Relaxed point defects in GeSe (Pmn21)

Each is one defect in a periodic cell, named by the atoms that it adds and removes. Nearby atoms may have rearranged, and its site needn't be the most stable one. Unless it was free, the lattice is the bulk crystal's, which may come from another functional.

One Se vacancy (Ge32Se31), relaxed in r2SCAN+D4:
63
Lattice="0 -11.5451 0 -7.7403 -5.7725 -8.5164 15.4806 11.5451 0" pbc="T T T"
Se 0 -7.058 -8.497
Se 0 -1.315 -8.485
Ge -3.853 -4.538 -8.186
Ge 3.853 -4.538 -8.186
Ge 7.74 -4.55 -8.205
Ge 7.74 1.196 -8.155
Ge -3.883 -10.36 -8.134
Ge 0 -10.305 -8.132
Ge 0 -4.515 -8.119
Ge 3.883 1.185 -8.134
Se -5.784 -4.483 -6.488
Se 5.784 -4.483 -6.488
Se -5.828 -10.4 -6.411
Se -1.959 -10.264 -6.404
Se -1.955 -4.479 -6.4
Se 1.955 -4.479 -6.4
Se 5.828 1.145 -6.411
Se 1.959 1.281 -6.404
Ge -1.985 -12.809 -6.014
Ge -1.948 -7.032 -6.007
Ge 1.948 -7.032 -6.007
Ge 5.834 -6.985 -6.002
Ge 1.985 -1.264 -6.014
Ge 9.646 4.56 -6.002
Ge 6.245 -1.144 -5.434
Ge 9.235 -1.144 -5.434
Se 0 -7.076 -4.282
Se 3.894 -7.045 -4.276
Se 0 -1.307 -4.317
Se 11.587 4.501 -4.276
Se 3.941 -1.278 -4.239
Se 11.539 -1.278 -4.239
Se 7.74 4.746 -4.246
Ge 7.74 1.257 -3.951
Ge 0 -10.297 -3.9
Ge 0 -4.511 -3.899
Ge 3.877 -4.492 -3.864
Ge 3.882 1.284 -3.868
Ge 11.599 1.284 -3.868
Ge 11.603 7.054 -3.864
Ge 7.74 -4.305 -3.75
Se -1.936 -10.25 -2.159
Se -1.932 -4.475 -2.157
Se 1.932 -4.475 -2.157
Se 1.936 1.295 -2.159
Se 5.831 1.325 -2.166
Se 9.65 1.325 -2.166
Se 5.787 -4.462 -2.071
Se 9.694 7.083 -2.071
Ge 1.935 -7.055 -1.79
Ge 1.952 -1.282 -1.792
Ge 13.528 -1.282 -1.792
Ge 5.847 -1.226 -1.78
Ge 9.634 -1.226 -1.78
Ge 13.546 4.49 -1.79
Ge 5.801 -7.057 -1.729
Ge 9.679 4.489 -1.729
Se 0 -7.1 -0.089
Se 0 -1.335 -0.07
Se 3.909 -1.343 -0.072
Se 11.572 -1.343 -0.072
Se 3.861 -7.118 -0.02
Se 11.619 4.427 -0.02
